Relaxed surfaces of NaBC7 (Pm)

Miller indices refer to the conventional cell with roughly a = 4.4 Å, b = 7.6 Å, c = 9.1 Å, beta = 90.2°. A slab's termination, or an adsorbate's site, needn't be the most stable one. Unless it was free, the lattice is the bulk crystal's, which may come from another functional.

A (001) slab (6 B, 42 C and 6 Na atoms), relaxed in r2SCAN with the first 27 atoms held:
54
Lattice="4.3736 0 0 0 7.5704 0 0 0 30.7342" pbc="T T F"
B 1.571 0 11.991
C 3.077 0 11.982
C 0.808 1.302 11.967
C 3.755 1.258 11.977
C 1.564 2.516 11.962
C 2.999 2.476 11.963
C 0.889 3.785 11.964
B 3.756 3.785 11.962
C 1.564 5.054 11.962
C 2.999 5.094 11.963
C 0.808 6.268 11.967
C 3.755 6.312 11.977
Na 2.232 3.785 14.168
C 1.426 0 16.577
B 2.931 0 16.566
C 0.746 1.278 16.576
C 3.691 1.314 16.584
C 1.501 2.527 16.578
C 2.962 2.54 16.579
C 0.771 3.785 16.576
C 3.687 3.785 16.574
C 1.501 5.043 16.578
C 2.962 5.031 16.579
C 0.746 6.293 16.576
C 3.691 6.256 16.584
Na 0.098 0 18.918
Na 2.269 3.785 18.938
C 1.366 0 7.427
B 2.871 0 7.417
C 0.686 1.282 7.424
C 3.629 1.317 7.433
C 1.44 2.532 7.42
C 2.9 2.545 7.418
C 0.712 3.785 7.415
C 3.623 3.785 7.412
C 1.44 5.038 7.42
C 2.9 5.026 7.418
C 0.686 6.288 7.424
C 3.629 6.253 7.433
Na 0.041 0 9.716
Na 2.209 3.785 9.734
C 3.117 0 21.15
C 0.849 1.301 21.133
C 3.796 1.257 21.143
C 1.604 2.515 21.121
C 3.04 2.475 21.126
C 0.93 3.785 21.122
B 3.797 3.785 21.124
C 1.604 5.055 21.121
C 3.04 5.095 21.126
C 0.849 6.269 21.133
C 3.796 6.313 21.143
B 1.611 0 21.159
Na 2.272 3.785 23.249

A (010) slab (6 B, 42 C and 6 Na atoms), relaxed in r2SCAN with the first 19 atoms held:
54
Lattice="4.3736 0 0 -0.0491 9.1561 0 0 0 28.799" pbc="T T F"
C 1.327 2.335 12.504
B 2.833 2.346 12.504
B 1.473 6.921 12.504
C 2.979 6.931 12.504
Na 4.324 9.15 12.504
C 0.648 2.336 13.782
C 3.593 2.328 13.819
C 0.71 6.945 13.807
C 3.657 6.935 13.762
C 1.403 2.334 15.031
C 2.864 2.333 15.044
C 1.466 6.95 15.021
C 2.9 6.949 14.98
C 0.673 2.336 16.29
C 3.589 2.338 16.29
Na 2.134 4.744 16.29
C 0.791 6.948 16.29
B 3.658 6.95 16.29
Na 2.122 9.13 16.29
Na 4.348 0.2 6.836
C 2.892 7.297 7.246
C 1.48 2.173 7.598
C 2.78 2.176 7.592
C 1.73 7.243 7.726
Na 2.171 4.722 8.461
C 0.785 7.125 8.714
B 3.651 7.135 8.665
C 0.664 2.278 8.777
C 3.599 2.278 8.759
C 1.406 2.326 10.007
C 2.86 2.321 9.99
C 1.468 7.018 9.997
C 2.9 6.997 9.993
C 0.643 2.347 11.245
C 3.597 2.342 11.205
C 0.706 6.948 11.196
C 3.656 6.936 11.226
C 1.404 2.312 17.522
C 2.865 2.313 17.535
C 1.462 6.969 17.577
C 2.897 6.968 17.599
C 0.65 2.247 18.739
C 3.588 2.252 18.753
C 0.71 7.029 18.801
C 3.656 7.027 18.804
C 1.328 2.154 19.998
B 2.838 2.14 20.092
B 1.463 7.141 20.14
C 2.977 7.115 20.077
C 0.365 2.06 20.978
C 3.943 7.202 21.052
C 3.601 1.946 21.489
C 0.706 7.35 21.561
Na 2.278 9.127 22.123

A (012) slab (9 B, 63 C and 9 Na atoms), relaxed in r2SCAN with the first 41 atoms held:
81
Lattice="4.3736 0 0 -0.0491 17.694 0 0 0 29.1801" pbc="T T F"
C 1.452 7.264 11.982
C 2.913 7.252 11.977
C 1.515 16.139 11.955
C 2.95 16.173 11.977
C 0.697 8.334 12.627
C 3.642 8.298 12.615
C 0.759 17.176 12.587
C 3.706 17.208 12.619
Na 2.183 13.912 13.186
B 1.571 0.583 13.282
C 3.077 0.588 13.274
C 1.376 9.427 13.289
B 2.882 9.432 13.279
Na 2.22 4.966 13.351
C 0.808 1.711 13.935
C 3.755 1.667 13.921
C 0.697 10.52 13.949
C 3.642 10.547 13.975
C 2.999 2.717 14.539
C 1.564 2.752 14.56
C 1.452 11.588 14.597
C 2.913 11.598 14.605
C 0.889 3.837 15.218
B 3.756 3.837 15.216
C 0.722 12.666 15.247
C 3.638 12.667 15.245
Na 0.049 8.215 15.292
C 1.564 4.923 15.873
C 2.999 4.957 15.894
C 1.452 13.742 15.899
C 2.913 13.73 15.894
C 0.808 5.96 16.505
C 3.755 5.992 16.536
C 0.697 14.812 16.544
C 3.642 14.776 16.532
Na 2.232 2.696 17.104
B 1.571 7.061 17.2
C 3.077 7.066 17.191
C 1.376 15.905 17.206
B 2.882 15.91 17.197
Na 2.22 11.444 17.268
C 0.594 17.482 7.719
C 3.7 17.465 7.711
C 1.479 0.807 8.22
C 2.902 0.795 8.21
C 0.701 1.905 8.786
C 3.655 1.868 8.766
Na 2.187 15.714 8.77
C 1.388 3.009 9.41
B 2.885 3.014 9.392
C 0.705 4.094 10.057
C 3.648 4.117 10.078
C 2.926 13.878 10.517
C 1.457 5.147 10.697
C 2.914 5.156 10.701
C 1.734 14.193 10.728
B 3.706 15.046 11.244
Na 0.05 1.726 11.332
C 0.725 6.208 11.338
C 3.639 6.208 11.338
C 0.823 15.066 11.272
C 0.687 17.038 17.767
C 3.678 17.069 17.793
C 3.751 8.144 17.86
C 0.806 8.19 17.876
C 2.808 0.304 18.21
C 1.551 0.421 18.283
C 1.556 9.237 18.514
C 2.995 9.192 18.497
C 0.88 10.336 19.176
B 3.749 10.326 19.171
C 1.552 11.454 19.817
C 2.988 11.464 19.831
Na 2.365 16.177 19.996
C 0.801 12.53 20.401
C 3.745 12.531 20.397
Na 2.227 9.292 20.962
B 1.552 13.731 20.989
C 3.064 13.67 20.97
C 4.027 14.56 21.385
C 0.795 15.064 21.518

A (011) slab (12 B, 84 C and 12 Na atoms), relaxed in r2SCAN with the first 34 atoms held:
108
Lattice="8.7473 0 0 -0.0491 11.8805 0 0 0 26.4888" pbc="T T F"
B 1.522 3.101 11.735
C 3.028 3.109 11.729
B 5.895 3.101 11.735
C 7.401 3.109 11.729
C 0.673 9.036 11.739
C 3.589 9.038 11.738
C 5.047 9.036 11.739
C 7.963 9.038 11.738
C 3.706 3.914 12.695
C 8.08 3.914 12.695
C 0.759 3.95 12.723
C 5.132 3.95 12.723
C 1.403 9.837 12.71
C 2.864 9.828 12.701
C 5.777 9.837 12.71
C 7.238 9.828 12.701
Na 2.171 7.216 13.244
Na 6.545 7.216 13.244
C 2.95 4.701 13.625
C 7.323 4.701 13.625
C 3.593 10.605 13.649
C 7.966 10.605 13.649
C 1.515 4.727 13.656
C 5.889 4.727 13.656
C 0.648 10.634 13.672
C 5.022 10.634 13.672
C 0.84 5.534 14.635
B 3.707 5.536 14.634
C 5.213 5.534 14.635
B 8.081 5.536 14.634
B 2.833 11.456 14.65
B 7.206 11.456 14.65
C 1.327 11.448 14.657
C 5.701 11.448 14.657
Na 2.624 3.072 7.392
C 2.92 0.166 7.464
C 7.268 11.724 7.634
C 1.725 0.378 7.754
C 8.012 5.75 7.823
C 6.151 0.207 7.898
C 3.591 5.447 7.891
C 0.458 5.99 8.062
C 4.7 5.987 8.152
C 0.815 0.908 8.64
B 3.735 0.857 8.607
C 5.224 0.835 8.699
B 8.069 0.781 8.662
B 7.165 6.622 8.771
B 2.868 6.544 8.863
C 1.368 6.632 8.881
C 5.663 6.683 8.86
C 1.517 1.632 9.691
C 2.956 1.621 9.701
C 5.895 1.571 9.747
C 7.327 1.552 9.764
C 0.653 7.454 9.832
C 5.022 7.487 9.849
C 7.956 7.457 9.818
C 3.591 7.445 9.864
Na 2.129 10.865 9.853
Na 6.541 10.905 10.112
Na 8.681 4.741 10.224
Na 4.441 4.779 10.347
C 0.759 2.307 10.695
C 3.707 2.323 10.724
C 5.131 2.296 10.706
C 8.081 2.301 10.738
C 1.402 8.243 10.784
C 2.856 8.24 10.787
C 7.241 8.246 10.772
C 5.787 8.26 10.783
C 0.692 0.37 15.63
C 5.065 0.371 15.629
C 1.508 6.357 15.63
C 2.939 6.368 15.645
C 5.892 6.356 15.622
C 7.323 6.378 15.647
C 3.643 0.39 15.663
C 8.017 0.385 15.667
Na 2.181 3.828 16.091
Na 6.559 3.835 16.104
Na 0.043 9.701 16.161
Na 4.35 9.734 16.184
C 1.452 1.145 16.594
C 5.825 1.141 16.597
C 7.278 1.147 16.616
C 2.904 1.155 16.61
C 0.766 7.144 16.6
C 3.702 7.106 16.591
C 5.13 7.125 16.575
C 8.076 7.138 16.6
C 0.7 1.924 17.554
C 3.649 1.938 17.564
C 5.073 1.922 17.555
C 8.023 1.929 17.571
C 3.06 7.894 17.613
B 5.852 7.948 17.632
C 7.353 7.922 17.591
B 1.56 7.954 17.659
C 5.915 2.64 18.436
C 7.175 2.643 18.447
C 1.542 2.651 18.426
C 2.8 2.656 18.431
C 4.018 8.503 18.385
C 8.276 8.551 18.393
C 0.713 8.851 18.641
C 5.146 8.934 18.749
Na 6.916 10.05 19.901

A (032) slab (15 B, 105 C and 15 Na atoms), relaxed in r2SCAN with the first 67 atoms held:
135
Lattice="4.3736 0 0 -0.1473 31.3648 0 0 0 28.1425" pbc="T T F"
C 0.759 4.744 11.821
C 3.544 20.387 11.83
C 3.706 4.757 11.865
Na 0 7.304 11.898
C 0.648 9.972 11.886
C 3.593 9.982 11.922
C 0.791 15.221 11.856
B 3.658 15.223 11.855
C 0.599 20.411 11.858
C 0.661 25.693 11.893
C 3.608 25.663 11.859
C 0.575 30.874 11.872
C 3.491 30.876 11.871
Na 2.134 13.291 12.92
C 2.851 26.263 12.919
C 1.452 0.115 12.975
C 2.913 0.108 12.965
B 1.522 5.352 12.974
C 3.028 5.36 12.969
C 1.403 10.573 12.981
C 2.864 10.578 12.993
C 1.466 15.835 12.966
C 2.9 15.854 13.002
C 1.278 21.027 12.977
B 2.784 21.037 12.972
C 1.417 26.283 12.954
Na 2.073 28.805 13.012
C 3.642 0.695 14.04
C 0.71 16.417 14.031
C 0.697 0.72 14.068
C 0.759 6.002 14.103
C 3.706 5.971 14.069
C 0.673 11.182 14.082
C 3.589 11.184 14.081
C 3.657 16.43 14.075
Na -0.05 18.977 14.108
C 0.599 21.645 14.096
C 3.544 21.655 14.132
C 0.742 26.894 14.066
B 3.609 26.896 14.065
C 2.95 6.571 15.129
Na 2.085 24.964 15.13
C 1.376 1.336 15.187
B 2.882 1.345 15.182
C 1.515 6.591 15.164
Na 2.171 9.113 15.222
C 1.403 11.788 15.185
C 2.864 11.781 15.175
B 1.473 17.025 15.184
C 2.979 17.033 15.179
C 1.354 22.246 15.191
C 2.815 22.251 15.203
C 1.417 27.508 15.176
C 2.851 27.527 15.212
C 3.593 12.368 16.25
C 0.661 28.09 16.241
C 0.697 1.953 16.306
C 3.642 1.964 16.342
C 0.84 7.203 16.276
B 3.707 7.204 16.275
C 0.648 12.393 16.278
C 3.657 17.645 16.279
C 0.71 17.675 16.313
C 0.624 22.855 16.292
C 3.54 22.857 16.291
C 3.608 28.103 16.285
Na -0.099 30.65 16.318
Na 2.179 5.315 7.546
C 3.503 27.861 7.619
C 3.688 7.334 7.739
C 0.589 7.342 7.754
Na 2.278 25.778 8.022
C 0.267 28.227 7.994
C 2.928 2.935 8.35
C 1.745 3.116 8.718
C 1.421 7.997 8.69
C 2.846 7.99 8.676
B 2.74 28.758 8.709
C 1.23 28.823 8.779
C 0.663 24.51 9.361
C 0.828 3.597 9.62
B 3.709 3.587 9.57
C 0.644 8.681 9.714
C 3.598 8.66 9.682
C 3.648 19.148 9.841
C 0.552 29.559 9.804
C 3.49 29.554 9.791
C 0.533 19.158 9.852
C 3.895 24.628 9.866
Na 2.148 17.093 10.247
C 2.89 14.555 10.638
Na 2.227 1.584 10.691
B 1.414 25.077 10.691
C 2.928 25.066 10.74
C 1.52 4.194 10.752
C 2.952 4.187 10.762
C 1.331 9.346 10.797
B 2.829 9.358 10.785
C 1.377 19.767 10.805
C 2.791 19.763 10.792
C 1.306 30.238 10.815
C 2.767 30.231 10.804
C 1.691 14.723 10.947
C 2.707 2.431 17.189
C 1.474 2.579 17.331
Na 2.053 5.132 17.268
C 1.326 13.078 17.339
B 2.819 13.078 17.324
C 2.904 18.345 17.305
C 1.469 18.373 17.286
C 1.436 23.357 17.349
C 2.726 23.359 17.342
C 1.516 7.817 17.407
C 2.948 7.827 17.428
B 1.423 28.701 17.45
C 2.919 28.668 17.415
C 0.786 19.124 18.333
C 3.839 29.135 18.324
C 0.639 13.812 18.376
C 3.63 13.815 18.407
B 3.65 19.144 18.378
C 0.765 8.405 18.489
C 3.709 8.393 18.5
C 0.647 29.402 18.617
Na 0.059 11.22 18.872
Na -0.064 22.021 19.008
C 1.735 19.718 19.126
C 2.672 14.353 19.19
C 1.439 14.513 19.345
Na 1.925 17.007 19.387
C 2.893 20.015 19.518
C 3.023 8.963 19.638
B 1.526 9.009 19.69
C 3.95 9.413 20.551
C 0.748 9.7 20.873

A (110) slab (9 B, 63 C and 9 Na atoms), relaxed in r2SCAN with the first 27 atoms held:
81
Lattice="8.743 0 0 -0.0246 9.1562 0 0 0 25.0245" pbc="T T F"
C 0.729 6.849 11.22
B 5.114 6.839 11.197
C 3.595 6.857 11.198
C 8.017 6.851 11.223
C 0.67 2.238 11.344
C 7.976 2.236 11.294
C 3.612 2.25 11.303
C 5.041 2.255 11.345
Na 4.367 0.041 12.52
Na 0.004 0.061 12.507
C 2.86 2.246 12.516
C 7.224 2.242 12.516
Na -0.003 4.447 12.497
C 1.453 6.857 12.482
C 2.912 6.855 12.453
C 5.871 6.863 12.513
C 7.297 6.858 12.494
C 1.431 2.242 12.563
C 5.79 2.256 12.562
C 0.711 6.864 13.741
C 3.679 6.861 13.681
C 5.125 6.861 13.731
C 8.013 6.859 13.745
C 0.748 2.248 13.825
B 7.978 2.248 13.826
B 3.606 2.276 13.828
C 5.115 2.252 13.819
Na 4.435 4.545 6.915
C 5.726 6.627 7.362
C 2.837 2.592 7.549
C 7.168 2.333 7.598
B 7.086 6.616 7.632
C 1.584 6.79 7.629
C 5.926 2.396 7.695
C 2.828 6.739 7.654
C 1.596 2.557 7.775
Na 2.307 0.125 8.386
Na 6.429 9.127 8.455
C 5.011 2.296 8.725
C 0.646 2.416 8.723
C 0.719 6.782 8.735
C 5.129 6.75 8.668
C 8.057 6.75 8.721
C 8.002 2.341 8.753
C 3.622 2.396 8.761
C 3.687 6.801 8.76
C 5.876 6.819 9.907
B 5.804 2.245 10.044
C 7.306 2.246 10.01
B 1.443 2.33 10.05
C 2.939 2.307 10.021
C 1.457 6.831 9.971
C 2.891 6.844 9.977
C 7.302 6.811 9.956
C 1.407 6.87 14.973
B 2.913 6.871 14.967
C 5.833 6.878 14.991
C 7.267 6.879 14.978
C 1.442 2.239 15.086
C 2.856 2.223 15.141
C 5.805 2.218 15.082
C 7.223 2.239 15.14
C 0.684 6.876 16.2
C 8.014 6.891 16.205
C 0.652 2.232 16.305
C 5.024 2.16 16.303
C 3.716 6.884 16.281
C 5.116 6.9 16.253
C 3.589 2.124 16.386
C 7.957 2.232 16.385
C 2.739 6.881 17.241
B 1.641 2.165 17.389
B 6.01 2.208 17.388
C 1.479 6.874 17.397
C 7.231 6.919 17.383
C 5.96 6.982 17.39
C 2.988 1.968 17.7
C 7.375 2.236 17.727
Na 8.638 0.014 17.913
Na 8.539 4.493 17.878
Na 4.282 9.101 17.894
